Relaxed structures from a DFT study of interstitial O at the coincidence interface of NiAl(110) with Ru(0001)

They can include metastable forms and reference structures, such as a clean host or a free molecule. Learned potentials proposed many of the starting structures, and made any amorphous part.

A slab (Al56Ni56ORu60), relaxed in r2SCAN with the first 31 atoms held:
173
Lattice="0 8.0993 0 -11.4542 -4.0497 0 0 0 33.82" pbc="T T F"
Ru -9.828 -2.691 12.832
Ru -7.493 -1.33 12.831
Ru -9.79 0.003 12.825
Ru -7.493 1.337 12.831
Ru -2.93 1.274 12.824
Ru -9.828 2.698 12.832
Ru -0.677 2.729 12.812
Ru -5.188 2.769 12.822
Ru -7.566 4.053 12.847
Ru -5.188 5.337 12.822
Ru -0.677 5.376 12.812
Ru -2.93 6.832 12.824
Ru -5.289 0.003 12.898
Ru -0.582 0.003 12.871
Ru -2.924 4.053 12.949
Al -11.429 -2.158 15.034
Al -8.602 -2.04 15.035
Al -5.777 -1.868 15.041
Al -5.777 1.874 15.041
Al -8.602 2.047 15.035
Al -11.429 2.165 15.034
Al -2.874 2.255 15.046
Al -2.874 5.851 15.046
Ni -7.287 0.003 15.085
Ni -4.118 0.003 15.106
Ni -1.669 0.003 15.1
Ni -9.928 4.053 15.083
Ni -4.55 4.053 15.07
Ni -1.196 4.053 15.053
Ni -7.091 4.053 15.24
Ni -10.062 0.003 15.262
Ru -8.252 -2.699 6.512
Ru -5.961 -1.35 6.513
Ru -10.545 -1.343 6.512
Ru -8.248 0.007 6.511
Ru -3.679 0.006 6.515
Ru -10.544 1.35 6.512
Ru -5.961 1.357 6.514
Ru -1.382 1.356 6.515
Ru -8.252 2.706 6.512
Ru -3.671 2.698 6.514
Ru -10.537 4.055 6.504
Ru -5.963 4.056 6.519
Ru -1.384 4.056 6.508
Ru -3.672 5.41 6.515
Ru -1.383 6.751 6.515
Ru -9.795 -2.693 8.586
Ru -7.506 -1.347 8.592
Ru -9.792 0.003 8.574
Ru -5.219 0.003 8.579
Ru -0.631 0.003 8.587
Ru -7.506 1.354 8.593
Ru -2.922 1.354 8.585
Ru -9.795 2.699 8.585
Ru -5.214 2.706 8.591
Ru -0.631 2.7 8.581
Ru -7.505 4.053 8.573
Ru -2.928 4.053 8.587
Ru -5.214 5.4 8.594
Ru -0.631 5.406 8.581
Ru -2.923 6.753 8.583
Ru -8.268 -2.7 10.733
Ru -10.56 -1.337 10.741
Ru -5.967 -1.349 10.73
Ru -8.264 0.003 10.732
Ru -3.708 0.003 10.7
Ru -10.56 1.343 10.741
Ru -1.39 1.346 10.745
Ru -5.967 1.355 10.729
Ru -8.268 2.707 10.734
Ru -3.672 2.702 10.743
Ru -10.546 4.053 10.699
Ru -5.995 4.053 10.741
Ru -1.402 4.053 10.68
Ru -3.672 5.404 10.742
Ru -1.39 6.76 10.745
Ni -10.041 -2.044 17.095
Ni -7.16 -2.001 17.095
Al -8.601 0.003 17.134
Al -5.717 0.004 17.069
Al -0.036 0.003 17.058
Ni -7.16 2.008 17.095
Ni -4.302 2.037 17.066
Ni -1.45 2.038 17.064
Ni -10.04 2.052 17.095
Al -8.589 4.054 17.12
Al -2.875 4.053 17.077
Ni -4.3 6.07 17.066
Ni -1.45 6.069 17.064
Al -2.879 0.004 17.157
Al -5.722 4.054 17.173
Al -0.028 4.054 17.158
Al -8.599 -2.022 19.129
Al -5.73 -2.019 19.129
Ni -10.037 0.005 19.137
Ni -7.154 0.004 19.108
Ni -4.315 0.005 19.128
Ni -1.438 0.005 19.122
Al -8.599 2.031 19.13
Al -5.731 2.028 19.129
Al -2.876 2.031 19.123
Al -0.018 2.026 19.125
Ni -10.042 4.054 19.107
Ni -4.292 4.054 19.148
Ni -1.46 4.054 19.14
Al -2.876 6.077 19.123
Al -0.018 6.083 19.125
Ni -7.167 4.054 19.154
Al -8.592 0.005 21.143
Al -2.878 0.005 21.143
Al -0.002 0.005 21.146
Ni -10.028 -2.015 21.154
Ni -7.166 -2.025 21.158
Al -5.74 0.005 21.15
Ni -10.028 2.025 21.154
Ni -7.165 2.035 21.16
Ni -4.308 2.031 21.161
Ni -1.45 2.027 21.158
Al -8.603 4.054 21.157
Al -5.735 4.055 21.171
Al -2.879 4.055 21.169
Al -0.021 4.054 21.152
Ni -4.308 6.078 21.163
Ni -1.45 6.082 21.157
Al -8.585 -2.024 23.184
Al -5.738 -2.018 23.196
Ni -10.029 0.005 23.165
Ni -7.165 0.005 23.165
Ni -4.311 0.006 23.165
Ni -1.445 0.005 23.161
Al -8.585 2.034 23.184
Al -5.739 2.028 23.196
Al -2.89 2.034 23.187
Al -0.01 2.029 23.16
Ni -10.016 4.055 23.191
Ni -7.163 4.055 23.213
Ni -4.315 4.055 23.215
Ni -1.459 4.054 23.197
Al -2.891 6.076 23.188
Al -0.011 6.08 23.161
Al -8.629 0.005 25.148
Al -2.846 0.006 25.147
Ni -10.033 -2.036 25.167
Al -5.738 0.005 25.197
Al -0.019 0.005 25.17
Ni -10.033 2.047 25.168
Ni -1.442 2.048 25.169
Al -8.58 4.055 25.241
Al -5.738 4.055 25.223
Al -2.896 4.055 25.245
Al -0.001 4.056 25.172
Ni -1.442 6.063 25.169
Ni -7.138 -2.009 25.257
Ni -7.139 2.019 25.258
Ni -4.339 2.019 25.258
Ni -4.338 6.092 25.259
Ni -10.05 0.005 27.1
Ni -1.426 0.007 27.099
Ni -10.105 4.055 27.105
Ni -1.369 4.055 27.107
Ni -7.527 0.006 27.168
Ni -3.948 0.005 27.167
Ni -7.1 4.055 27.186
Ni -4.378 4.056 27.187
Al -8.666 -2.09 27.319
Al -0.01 2.03 27.301
Al -8.667 2.101 27.321
Al -2.81 2.102 27.32
Al -2.809 6.009 27.322
Al -0.011 6.081 27.3
Al -5.739 -1.855 27.373
Al -5.737 1.867 27.372
O -5.737 0.006 27.981
